Relaxed structures from a DFT study of N on O's site in a stack of amorphous HfO2 between TiN(001) electrodes

They can include metastable forms and reference structures, such as a clean host or a free molecule. Learned potentials proposed many of the starting structures, and made any amorphous part.

A periodic cell (Hf53N66O105Ti65), relaxed in r2SCAN:
289
Lattice="10.79 0 0 0 10.79 0 -0.3902 -0.1193 27.2244" pbc="T T T"
Ti 2.404 0.709 0.04
N 4.483 1.152 0.05
Ti 1.624 4.915 0.048
Ti 5.698 5.712 0.02
N 7.777 6.143 0.049
N 1.151 6.931 0.028
Ti 3.244 7.333 0.044
N 0.326 0.305 0.056
Ti 6.538 1.666 0.06
N 8.63 1.981 0.065
Ti 10.7 2.302 0.081
Ti 8.165 4.06 0.061
Ti 9.856 6.55 0.076
Ti 7.323 8.13 0.061
Ti 0.755 9.031 0.097
Ti 4.875 9.873 0.071
Ti 9.075 10.766 0.109
N 2.403 0.728 2.128
Ti 4.477 1.141 2.124
N 6.546 1.57 2.132
N 10.705 2.385 2.121
Ti 2.004 2.791 2.09
N 4.058 3.223 2.085
Ti 6.121 3.626 2.088
N 8.202 4.055 2.115
Ti 10.296 4.472 2.084
N 1.576 4.869 2.106
Ti 3.627 5.3 2.08
N 5.711 5.71 2.088
Ti 7.785 6.131 2.142
N 9.865 6.538 2.137
Ti 1.156 6.938 2.138
N 3.231 7.364 2.109
Ti 5.313 7.786 2.128
N 7.373 8.206 2.117
Ti 9.448 8.602 2.077
Ti 2.821 9.442 2.053
N 4.884 9.861 2.135
Ti 6.945 10.301 2.066
N 9.04 10.698 2.145
Ti 0.328 0.323 2.157
Ti 8.626 1.981 2.153
N 0.742 9.027 2.151
N 4.47 1.147 4.243
N 8.623 1.975 4.245
Ti 10.699 2.388 4.22
N 1.983 2.803 4.22
Ti 4.051 3.227 4.21
N 6.131 3.636 4.211
Ti 8.205 4.048 4.197
N 10.283 4.463 4.222
Ti 1.583 4.874 4.203
N 3.64 5.292 4.218
Ti 5.702 5.709 4.221
N 7.795 6.123 4.235
N 1.155 6.953 4.225
Ti 3.225 7.378 4.223
N 5.307 7.786 4.213
Ti 7.389 8.214 4.235
N 9.455 8.615 4.24
Ti 0.738 9.038 4.24
N 2.817 9.447 4.234
Ti 4.889 9.855 4.242
N 6.963 10.275 4.232
N 0.325 0.316 4.262
Ti 2.402 0.719 4.26
Ti 6.548 1.55 4.254
Ti 9.873 6.542 4.255
Ti 9.036 10.684 4.264
N 6.548 1.553 6.348
Ti 8.617 1.988 6.335
Ti 1.959 2.799 6.345
N 4.052 3.218 6.326
Ti 6.138 3.624 6.321
N 8.21 4.04 6.345
Ti 10.292 4.461 6.334
N 5.721 5.707 6.305
Ti 7.807 6.1 6.336
Ti 1.133 6.953 6.308
N 3.231 7.369 6.311
Ti 5.331 7.795 6.298
N 7.397 8.195 6.342
N 0.737 9.036 6.348
N 4.891 9.867 6.348
Ti 0.319 0.33 6.369
N 2.385 0.747 6.36
Ti 4.457 1.17 6.384
N 10.689 2.389 6.378
N 1.563 4.878 6.364
Ti 3.648 5.267 6.37
N 9.874 6.531 6.356
Ti 9.473 8.604 6.382
Ti 2.806 9.465 6.41
Ti 6.967 10.269 6.382
N 9.038 10.689 6.386
Ti 3.234 7.343 8.285
Ti 2.336 0.779 8.421
Ti 6.558 1.533 8.4
Ti 4.041 3.291 8.395
N 6.119 3.621 8.356
N 10.295 4.456 8.421
Ti 5.718 5.735 8.361
Ti 9.955 6.498 8.43
N 1.167 6.969 8.414
N 5.314 7.793 8.396
Ti 7.394 8.23 8.402
Ti 0.721 8.999 8.397
Ti 4.942 9.798 8.392
N 0.322 0.329 8.548
N 4.447 1.175 8.542
N 8.588 1.949 8.496
Ti -0.107 2.443 8.538
N 1.957 2.822 8.453
Ti 8.198 3.96 8.524
Ti 1.532 4.88 8.504
N 3.641 5.332 8.526
N 7.807 6.105 8.476
N 9.496 8.602 8.542
N 2.833 9.417 8.536
Ti 9.03 10.695 8.466
N 6.964 10.24 8.558
N 8.172 4.037 10.445
O 5.716 5.776 10.399
O 10.408 2.275 10.501
O 7.646 8.166 10.464
O 0.758 9.222 10.517
O 2.441 0.577 10.615
O 6.525 1.279 10.577
O 4.074 3.342 10.581
O 1.673 5.176 10.572
O 9.845 6.498 10.583
O 4.796 10.042 10.629
Hf 4.442 1.414 10.707
Hf 3.773 5.339 10.726
Hf 7.691 5.954 10.652
Hf 2.84 9.254 10.663
O 9.019 10.627 10.685
O 3.414 7.382 11.126
Hf 0.306 0.574 11.21
Hf 9.719 8.492 11.164
Hf 8.296 2.229 11.259
Hf 6.778 9.874 11.263
Hf 0.536 5.576 12.169
O 5.706 8.465 12.532
O 8.336 8.997 12.644
O 7.634 6.121 12.703
O 1.3 1.36 12.793
O 4.174 1.635 12.773
O 9.614 1.562 12.828
O 7.194 2.959 12.832
O 4.225 5.409 12.804
O 10.498 7.4 12.775
O 2.642 9.276 12.822
O -0.106 9.911 12.799
O 6.978 0.243 12.953
O 10.01 4.321 12.993
O 1.888 3.995 13.058
Hf 3.975 7.488 13.269
O 1.872 6.598 13.524
Hf 2.799 0.431 13.749
Hf 3.797 3.597 13.7
Hf 7.186 7.778 13.819
Hf 8.965 10.654 13.802
Hf 7.782 4.456 13.856
Hf 0.396 2.841 13.955
Hf 0.828 8.46 14.129
O 5.463 7.176 14.685
O 4.439 10.296 14.729
Hf 6.109 0.745 14.767
O 2.453 2.192 14.837
O 7.372 9.404 15.02
O 5.005 2.361 15.144
O 6.257 4.711 15.085
O 8.057 1.166 15.178
O 2.937 7.897 15.171
O 1.75 10.149 15.174
O 9.934 9.583 15.313
O 8.937 3.877 15.394
O 0.576 4.629 15.444
O 8.17 6.569 15.384
O -0.079 1.55 15.508
O 3.441 4.526 15.485
Hf 2.039 5.98 15.605
O 0.29 7.168 15.789
Hf 9.74 5.521 16.406
Hf 6.208 6.206 16.387
Hf 3.763 9.411 16.448
Hf 3.539 2.613 16.61
Hf 0.411 10.63 16.65
O 6.205 -0.021 16.735
Hf 9.037 2.294 16.656
Hf 8.017 9.63 16.933
O 3.288 0.666 17.076
O 4.792 7.763 17.122
O 9.34 0.419 17.42
O 7.361 2.418 17.676
O 10.197 3.635 17.713
O 7.679 5.271 17.706
O 2.103 6.373 17.678
O 1.982 9.294 17.713
O 5.019 5.199 17.809
O 7.259 7.882 17.855
O 4.937 2.52 18.043
O 2.37 3.601 17.992
O 10.137 9.103 17.985
O 1.024 1.095 18.131
O 10.058 6.413 18.274
Hf 0.801 7.747 18.528
O 4.494 9.884 18.486
Hf 5.957 0.829 18.673
Hf 6.399 3.856 18.688
Hf 3.291 5.233 18.948
O 7.569 10.416 18.857
Hf 2.679 0.109 19.057
Hf 0.685 2.886 19.125
Hf 5.391 8.101 19.053
Hf 8.316 6.524 19.405
Hf 9.526 10.388 19.589
O 9.745 1.603 19.801
O 3.8 7.051 19.935
O 6.829 2.126 20.08
O 6.385 6.636 20.093
O 0.71 10.041 20.107
O 4.439 1.013 20.199
O 4.697 4.223 20.23
O 7.624 4.55 20.24
O 8.656 8.487 20.192
O 1.959 1.638 20.425
O 2.069 4.368 20.406
O 1.154 7.092 20.395
O 10.345 3.827 20.557
O 5.957 9.344 20.614
O 3.06 9.648 20.763
Hf 8.537 2.811 20.871
O 9.368 6.258 21.197
Hf 3.44 2.849 21.483
Hf 0.448 5.365 21.505
Hf 5.753 5.374 21.678
Hf 1.508 -0.015 21.835
Hf 2.791 7.643 21.766
Hf 7.659 9.071 21.842
Hf 4.719 10.447 21.812
O 9.066 10.625 21.794
O 3.295 0.964 22.561
O 6.658 7.244 22.645
O 4.98 3.506 22.697
O 4.172 6.174 22.663
O 8.419 2.374 22.782
O 1.721 6.239 22.83
O 4.271 8.673 22.784
O 2.222 3.549 22.947
O 1.71 9.117 22.921
O 0.541 1.216 23.049
O 7.093 4.785 23.013
O 6.442 10.385 22.957
O 10.08 4.809 23.116
Hf 8.55 6.204 23.064
O 8.997 8.21 23.105
Hf 9.435 0.992 23.59
Hf 2.959 5.234 24.301
Hf 5.176 7.556 24.299
Hf 5.94 3.595 24.598
Hf 1.728 2.385 24.659
O 5.128 5.555 24.986
O 3.087 7.257 24.987
Hf 2.329 9.276 24.963
O 8.568 10.521 24.958
O 6.117 1.616 25.069
O 10.355 2.303 25.059
O 3.615 3.305 25.093
Hf 9.846 4.316 25.102
O 1.198 4.558 25.148
O 9.256 6.39 25.055
O 6.944 8.28 25.118
Hf 9.212 8.475 25.118
O 4.548 9.542 25.128
Hf 6.399 10.448 25.066
O 2.132 0.504 25.162
O 7.863 3.891 25.242
O 0.343 8.932 25.215
N 1.609 2.637 27.066
N 5.731 3.559 27.061
N 2.435 9.295 27.131
Ti 3.679 3.092 27.202
N 9.905 4.334 27.205
N 3.245 5.181 27.168
N 4.922 7.654 27.196
N 9.04 8.52 27.22
N 6.568 10.208 27.179

A periodic cell (Hf53N66O105Ti65), relaxed in r2SCAN:
289
Lattice="10.79 0 0 0 10.79 0 -0.3902 -0.1193 27.2244" pbc="T T T"
N 0.341 0.272 0.05
Ti 2.407 0.677 0.022
N 4.494 1.117 0.046
N 8.643 1.947 0.042
Ti 10.705 2.272 0.049
Ti 8.164 4.027 0.026
Ti 1.623 4.864 0.034
Ti 5.71 5.65 -0.001
N 7.785 6.103 0.034
N 1.164 6.891 0.022
Ti 3.247 7.306 0.024
Ti 7.34 8.085 0.046
Ti 6.56 1.634 0.061
Ti 9.867 6.515 0.06
Ti 0.791 8.99 0.081
Ti 4.881 9.85 0.069
Ti 9.097 10.727 0.098
Ti 0.34 0.281 2.149
N 2.418 0.681 2.115
Ti 4.49 1.098 2.118
N 6.563 1.526 2.127
Ti 8.646 1.938 2.121
N 10.718 2.341 2.106
Ti 2.011 2.747 2.09
N 4.07 3.176 2.076
Ti 6.137 3.583 2.101
N 8.216 4.009 2.107
Ti 10.304 4.421 2.074
N 1.585 4.821 2.092
Ti 3.64 5.249 2.083
N 5.726 5.662 2.08
Ti 7.799 6.081 2.123
N 9.878 6.49 2.123
Ti 1.168 6.887 2.126
N 3.246 7.316 2.096
Ti 5.329 7.737 2.115
N 7.39 8.158 2.108
Ti 9.463 8.559 2.071
N 0.757 8.981 2.134
Ti 2.837 9.395 2.059
N 4.902 9.814 2.125
Ti 6.967 10.254 2.083
N 9.058 10.654 2.135
Ti 2.419 0.661 4.247
N 4.491 1.088 4.233
Ti 6.576 1.499 4.239
N 8.642 1.921 4.249
Ti 10.711 2.333 4.222
N 2 2.748 4.208
Ti 4.072 3.166 4.217
N 6.147 3.58 4.215
Ti 8.224 3.996 4.199
N 10.3 4.408 4.216
Ti 1.592 4.819 4.191
N 3.658 5.234 4.208
Ti 5.729 5.651 4.211
N 7.812 6.065 4.236
Ti 9.882 6.485 4.241
N 1.17 6.896 4.215
Ti 3.244 7.322 4.212
N 5.325 7.726 4.205
Ti 7.407 8.151 4.222
N 9.474 8.557 4.23
Ti 0.757 8.98 4.224
N 2.835 9.388 4.227
Ti 4.904 9.8 4.221
N 6.983 10.217 4.222
N 0.345 0.259 4.252
Ti 9.061 10.626 4.251
N 2.415 0.677 6.344
N 6.571 1.486 6.33
Ti 1.985 2.741 6.322
N 4.076 3.15 6.323
Ti 6.163 3.565 6.32
N 8.229 3.978 6.343
Ti 10.306 4.404 6.337
Ti 3.675 5.204 6.335
N 5.739 5.64 6.311
Ti 1.157 6.886 6.298
N 3.252 7.3 6.304
Ti 5.345 7.723 6.292
N 7.415 8.126 6.342
N 0.759 8.965 6.338
N 4.915 9.794 6.337
Ti 0.348 0.252 6.36
Ti 4.49 1.093 6.369
Ti 8.637 1.928 6.403
N -0.073 2.327 6.364
N 1.588 4.813 6.352
Ti 7.817 6.03 6.375
N 9.891 6.466 6.356
Ti 9.497 8.535 6.372
Ti 2.828 9.386 6.399
Ti 6.991 10.194 6.351
N 9.062 10.62 6.358
Ti 3.262 7.241 8.277
Ti 2.408 0.687 8.392
Ti 6.52 1.439 8.368
N 1.997 2.749 8.431
Ti 4.063 3.203 8.384
N 6.144 3.547 8.376
N 10.314 4.392 8.447
Ti 5.713 5.654 8.383
N 1.19 6.895 8.396
N 5.33 7.711 8.395
Ti 7.405 8.145 8.41
Ti 0.756 8.922 8.391
Ti 4.972 9.72 8.383
Ti 9.06 10.568 8.417
N 0.371 0.244 8.539
N 4.472 1.08 8.541
N 8.613 1.874 8.512
Ti -0.016 2.393 8.461
Ti 8.188 3.942 8.463
Ti 1.569 4.824 8.501
N 3.67 5.245 8.533
N 7.813 6.036 8.5
Ti 9.97 6.44 8.45
N 9.513 8.531 8.543
N 2.864 9.321 8.54
N 6.991 10.167 8.492
O 10.549 2.162 10.45
O 5.696 5.699 10.417
O 4.112 3.207 10.522
O 1.763 5.164 10.489
O 7.633 8.113 10.543
O 0.804 9.11 10.516
O 2.52 0.469 10.618
O 6.545 1.11 10.608
O 9.82 6.479 10.572
O 4.828 9.892 10.613
Hf 8.496 1.925 10.656
Hf 7.69 5.881 10.653
Hf 2.898 9.109 10.688
O 9.102 10.55 10.664
Hf 4.496 1.307 10.782
N 8.081 3.886 10.829
Hf 3.813 5.143 10.931
Hf 0.495 0.462 11.098
O 3.421 7.259 11.232
Hf 9.712 8.474 11.18
Hf 6.725 9.762 11.409
Hf 0.74 5.639 12.142
O 1.185 1.49 12.715
O 9 1.906 12.734
O 10.557 7.444 12.749
O 5.734 8.386 12.675
O -0.129 10.036 12.746
O 4.354 1.255 12.796
O 7.648 5.835 12.75
O 8.36 8.975 12.766
O 2.623 9.312 12.806
O 1.898 4.177 12.946
O 10.193 4.397 12.868
O 4.356 5.391 12.879
Hf 8.232 3.868 13.034
O 6.94 0.141 13.056
Hf 4.034 7.409 13.339
O 1.972 6.696 13.58
Hf 8.97 0.084 13.742
Hf 2.681 0.526 13.72
O 6.471 3.088 13.695
Hf 7.338 7.559 13.8
Hf 0.646 3.108 13.984
Hf 0.917 8.494 14.061
Hf 5.839 1.077 14.572
Hf 5.142 4.396 14.595
O 5.586 6.613 14.624
O 4.273 10.55 14.806
O 2.172 2.08 15.013
O 8.881 3.923 15.094
O 1.55 10.202 15.07
O 10.335 1.495 15.17
O 3.151 7.989 15.201
O 7.793 0.837 15.295
O 4.726 2.535 15.407
O 8.353 6.567 15.359
O 7.012 8.661 15.435
O 9.596 9.733 15.351
O 0.656 4.743 15.457
O 3.435 4.711 15.692
Hf 2.105 6.202 15.781
O 0.405 7.363 15.758
O 6.166 4.738 16.243
Hf 8.822 2.367 16.403
Hf 9.732 5.503 16.368
Hf 3.957 9.574 16.54
O 5.944 -0.066 16.639
Hf 0.283 -0.043 16.57
Hf 6.546 6.722 16.552
Hf 3.096 2.767 16.669
Hf 7.879 9.877 16.769
O 4.957 7.965 17.065
O 6.974 2.396 17.285
O 9.34 0.688 17.477
O 3.788 1.044 17.508
O 9.977 3.581 17.567
O 2.044 9.549 17.617
O 7.992 5.474 17.694
O 1.234 1.371 17.809
O 2.31 6.662 17.813
O 1.977 3.972 17.894
O 10.183 9.303 17.891
O 7.368 8.012 18.015
O 4.457 3.553 18.15
O 10.239 6.564 18.245
Hf 6.423 4.106 18.31
O 5.394 5.976 18.446
Hf 5.828 0.966 18.519
Hf 0.861 7.977 18.565
O 4.452 9.85 18.602
O 7.44 10.592 18.753
Hf 3.371 5.154 18.961
Hf 2.68 0.222 19.064
Hf 0.569 3.03 19.091
Hf 5.4 8.102 19.11
Hf 8.46 6.67 19.374
Hf 9.45 10.531 19.502
O 6.789 2.425 19.719
O 9.695 1.742 19.91
O 0.69 10.174 19.939
O 7.404 4.84 20.082
O 8.851 8.661 20.131
O 4.456 1.142 20.244
O 10.121 4.12 20.319
O 1.885 4.458 20.326
O 3.988 7.063 20.256
O 1.896 1.737 20.354
O 1.165 7.256 20.448
O 6.764 7.223 20.458
O 4.481 4.39 20.596
O 5.886 9.496 20.636
Hf 8.382 3.063 20.753
O 3.006 9.726 20.791
O 9.318 6.381 21.264
Hf 0.4 5.478 21.446
Hf 3.486 2.806 21.518
Hf 5.723 5.749 21.462
Hf 7.588 8.967 21.721
Hf 1.401 -0.004 21.78
Hf 2.759 7.665 21.837
O 9.028 10.608 21.779
Hf 4.678 10.511 21.866
O 3.115 0.906 22.578
O 8.316 2.412 22.616
O 5.035 2.891 22.775
O 6.914 4.818 22.783
O 1.675 6.231 22.843
O 4.165 6.197 22.801
O 6.547 7.319 22.843
O 4.121 8.768 22.941
O 1.561 9.152 22.905
O 0.458 1.269 22.998
O 2.274 3.571 22.96
O 6.444 10.337 22.976
O 10.009 4.778 23.055
Hf 8.452 6.163 23.096
O 8.901 8.183 23.109
Hf 9.32 1 23.426
Hf 2.939 5.227 24.317
Hf 5.153 7.524 24.393
Hf 5.879 3.501 24.47
Hf 1.694 2.353 24.576
Hf 2.363 9.283 24.857
O 8.599 10.521 24.922
O 10.346 2.291 25.041
O 5.133 5.491 25.026
O 9.268 6.381 25.041
O 3.039 7.243 25.044
Hf 6.444 10.408 25.044
O 6.165 1.575 25.136
O 3.617 3.284 25.099
O 7.833 3.919 25.14
Hf 9.835 4.279 25.053
O 1.178 4.508 25.142
Hf 9.244 8.477 25.07
O 2.114 0.488 25.162
O 6.967 8.267 25.196
O 0.388 8.881 25.228
O 4.569 9.544 25.197
N 1.614 2.603 27.08
N 5.736 3.51 27.103
N 2.452 9.267 27.103
Ti 3.691 3.046 27.181
N 9.901 4.3 27.175
N 3.244 5.143 27.174
N 4.938 7.608 27.174
N 9.065 8.484 27.194
N 6.587 10.178 27.189

A periodic cell (Hf53N65O106Ti65), relaxed in r2SCAN:
289
Lattice="10.79 0 0 0 10.79 0 -0.3902 -0.1193 27.2244" pbc="T T T"
N 0.339 0.273 0.05
Ti 2.407 0.68 0.026
N 4.493 1.118 0.045
N 8.641 1.949 0.041
Ti 8.163 4.028 0.025
Ti 1.621 4.866 0.036
Ti 5.711 5.654 0.002
N 7.784 6.104 0.034
N 1.163 6.892 0.023
Ti 3.245 7.306 0.028
Ti 7.339 8.09 0.049
Ti 6.559 1.634 0.064
Ti 10.7 2.272 0.053
Ti 9.866 6.516 0.065
Ti 0.783 8.993 0.085
Ti 4.883 9.849 0.07
Ti 9.095 10.727 0.099
Ti 0.338 0.281 2.149
N 2.416 0.682 2.117
Ti 4.491 1.099 2.117
N 6.561 1.527 2.129
Ti 8.643 1.94 2.121
N 10.716 2.342 2.108
Ti 2.01 2.748 2.091
N 4.069 3.178 2.077
Ti 6.137 3.585 2.1
N 8.215 4.01 2.111
Ti 10.302 4.422 2.073
N 1.585 4.823 2.094
Ti 3.639 5.252 2.082
N 5.725 5.664 2.081
Ti 7.798 6.082 2.121
N 9.877 6.492 2.125
Ti 1.166 6.89 2.128
N 3.245 7.318 2.097
Ti 5.33 7.74 2.115
N 7.389 8.159 2.111
Ti 9.461 8.561 2.07
N 0.756 8.982 2.137
Ti 2.835 9.396 2.056
N 4.901 9.816 2.126
Ti 6.965 10.255 2.079
N 9.057 10.655 2.138
Ti 2.419 0.662 4.246
N 4.49 1.091 4.235
Ti 6.573 1.501 4.234
N 8.641 1.921 4.247
Ti 10.713 2.333 4.221
N 2 2.749 4.209
Ti 4.071 3.167 4.217
N 6.145 3.582 4.213
Ti 8.225 3.998 4.216
N 10.301 4.411 4.213
Ti 1.59 4.821 4.194
N 3.658 5.237 4.211
Ti 5.727 5.653 4.21
N 7.811 6.07 4.233
Ti 9.883 6.489 4.239
N 1.17 6.899 4.217
Ti 3.244 7.326 4.21
N 5.324 7.729 4.206
Ti 7.407 8.154 4.225
N 9.473 8.561 4.235
Ti 0.756 8.983 4.226
N 2.835 9.39 4.229
Ti 4.903 9.803 4.222
N 6.982 10.219 4.226
N 0.345 0.261 4.256
Ti 9.059 10.629 4.257
N 2.416 0.679 6.346
N 6.569 1.487 6.327
Ti 1.99 2.743 6.324
N 4.074 3.152 6.323
Ti 6.153 3.567 6.317
N 8.23 3.981 6.322
Ti 10.315 4.405 6.335
Ti 3.675 5.207 6.341
N 5.738 5.643 6.306
Ti 1.16 6.893 6.297
N 3.251 7.304 6.305
Ti 5.342 7.723 6.295
N 7.414 8.133 6.339
N 0.76 8.969 6.34
N 4.913 9.796 6.339
Ti 0.348 0.256 6.367
Ti 4.49 1.096 6.374
Ti 8.638 1.911 6.394
N -0.072 2.329 6.362
N 1.59 4.817 6.353
Ti 7.813 6.05 6.367
N 9.893 6.471 6.352
Ti 9.498 8.546 6.384
Ti 2.827 9.388 6.406
Ti 6.989 10.192 6.362
N 9.062 10.619 6.358
Ti 8.206 3.952 8.349
Ti 3.264 7.244 8.28
Ti 2.407 0.693 8.393
Ti 6.518 1.448 8.367
N 1.998 2.752 8.435
Ti 4.068 3.206 8.386
N 6.156 3.55 8.389
Ti 5.717 5.652 8.373
Ti 9.975 6.444 8.437
N 1.191 6.899 8.398
N 5.331 7.709 8.404
Ti 7.401 8.143 8.401
Ti 0.757 8.924 8.394
Ti 4.974 9.722 8.385
Ti 9.054 10.57 8.413
N 4.472 1.083 8.547
N 8.61 1.888 8.518
Ti -0.016 2.397 8.451
N 10.306 4.394 8.456
Ti 1.562 4.826 8.491
N 3.673 5.248 8.546
N 7.82 6.029 8.501
N 2.864 9.327 8.542
N 6.991 10.171 8.514
N 0.367 0.253 8.565
N 9.512 8.532 8.574
O 5.726 5.671 10.434
O 10.523 2.176 10.47
O 4.107 3.21 10.534
O 1.757 5.174 10.496
O 0.802 9.113 10.522
O 2.521 0.468 10.633
O 6.545 1.147 10.623
Hf 8.493 1.917 10.646
Hf 7.697 5.905 10.63
O 9.813 6.456 10.589
O 7.624 8.067 10.562
O 4.833 9.899 10.626
Hf 2.901 9.111 10.675
O 9.054 10.584 10.688
Hf 4.492 1.311 10.776
O 8.081 3.885 10.881
Hf 3.81 5.148 10.913
Hf 0.499 0.467 11.081
O 3.435 7.265 11.232
Hf 9.716 8.47 11.167
Hf 6.731 9.763 11.402
Hf 0.737 5.636 12.141
O 1.182 1.493 12.709
O 8.943 1.932 12.734
O 7.663 5.804 12.737
O 10.556 7.446 12.74
O 5.743 8.377 12.67
O -0.134 10.047 12.732
O 4.354 1.252 12.8
O 10.195 4.358 12.838
O 8.364 8.97 12.76
O 2.621 9.304 12.808
O 1.914 4.186 12.948
O 4.351 5.395 12.873
O 6.931 0.127 13.056
Hf 8.245 3.87 13.175
Hf 4.034 7.407 13.328
O 1.967 6.697 13.576
Hf 8.963 0.087 13.735
Hf 2.682 0.51 13.7
O 6.45 3.094 13.674
Hf 7.34 7.547 13.787
Hf 0.686 3.103 13.982
Hf 0.916 8.493 14.053
Hf 5.829 1.069 14.571
Hf 5.117 4.398 14.592
O 5.59 6.606 14.616
O 4.267 10.543 14.805
O 2.185 2.068 15.008
O 8.854 3.928 15.114
O 1.542 10.2 15.062
O 10.331 1.507 15.166
O 3.146 7.984 15.2
O 7.791 0.847 15.289
O 8.36 6.555 15.349
O 9.592 9.741 15.344
O 4.73 2.533 15.412
O 0.638 4.747 15.449
O 7.022 8.651 15.422
O 3.419 4.704 15.689
Hf 2.102 6.207 15.778
O 0.395 7.358 15.752
O 6.164 4.733 16.232
Hf 8.831 2.355 16.431
Hf 9.745 5.532 16.392
Hf 6.546 6.717 16.546
Hf 3.957 9.568 16.539
Hf 0.289 -0.045 16.567
O 5.947 10.715 16.632
Hf 3.094 2.755 16.678
Hf 7.879 9.869 16.763
O 4.96 7.961 17.057
O 6.98 2.393 17.288
O 9.347 0.684 17.477
O 3.796 1.036 17.506
O 9.983 3.588 17.569
O 2.045 9.549 17.613
O 7.993 5.474 17.69
O 1.244 1.375 17.797
O 2.303 6.664 17.81
O 1.976 3.971 17.893
O 10.186 9.301 17.887
O 7.37 8.01 18.007
O 4.455 3.552 18.143
O 10.239 6.572 18.246
Hf 6.42 4.103 18.308
O 5.395 5.973 18.433
Hf 5.831 0.958 18.522
Hf 0.866 7.987 18.577
O 4.454 9.841 18.597
O 7.448 10.59 18.743
Hf 3.371 5.154 18.962
Hf 2.686 0.221 19.067
Hf 0.576 3.029 19.1
Hf 5.399 8.094 19.108
Hf 8.456 6.668 19.379
Hf 9.452 10.525 19.509
O 6.787 2.42 19.719
O 9.695 1.741 19.903
O 0.694 10.165 19.936
O 7.404 4.835 20.075
O 8.85 8.655 20.129
O 4.457 1.137 20.232
O 3.983 7.057 20.245
O 1.895 1.734 20.349
O 10.124 4.116 20.32
O 1.886 4.455 20.327
O 6.759 7.215 20.454
O 1.164 7.253 20.451
O 4.484 4.386 20.587
O 5.898 9.497 20.623
Hf 8.382 3.061 20.753
O 3.01 9.72 20.782
O 9.317 6.376 21.262
Hf 3.487 2.805 21.525
Hf 0.4 5.475 21.453
Hf 5.725 5.739 21.469
Hf 7.591 8.962 21.726
Hf 1.411 -0.013 21.785
Hf 2.765 7.66 21.842
O 9.033 10.604 21.771
Hf 4.687 10.501 21.862
O 3.127 0.9 22.566
O 8.32 2.405 22.612
O 5.034 2.902 22.775
O 6.924 4.81 22.775
O 1.679 6.227 22.843
O 4.167 6.188 22.798
O 6.554 7.31 22.841
O 4.15 8.755 22.915
O 1.58 9.147 22.909
O 0.464 1.259 22.998
O 2.272 3.564 22.962
O 6.451 10.334 22.971
O 10.012 4.776 23.056
Hf 8.454 6.161 23.1
O 8.906 8.181 23.107
Hf 9.325 0.997 23.428
Hf 2.94 5.226 24.324
Hf 5.155 7.524 24.393
Hf 5.878 3.501 24.48
Hf 1.692 2.356 24.589
Hf 2.355 9.283 24.882
O 8.598 10.521 24.918
O 10.342 2.29 25.036
O 5.135 5.492 25.024
O 9.267 6.38 25.041
O 3.042 7.243 25.037
Hf 6.442 10.408 25.046
O 6.163 1.575 25.132
O 3.617 3.286 25.1
O 7.831 3.922 25.137
Hf 9.835 4.28 25.058
O 1.176 4.512 25.142
Hf 9.238 8.476 25.074
O 2.115 0.491 25.16
O 6.966 8.267 25.192
O 0.381 8.884 25.226
O 4.567 9.543 25.186
N 1.613 2.604 27.075
N 5.736 3.512 27.101
N 2.449 9.269 27.105
Ti 3.691 3.049 27.185
N 9.9 4.3 27.177
N 3.244 5.144 27.171
N 4.936 7.611 27.172
N 9.062 8.485 27.196
N 6.586 10.179 27.186
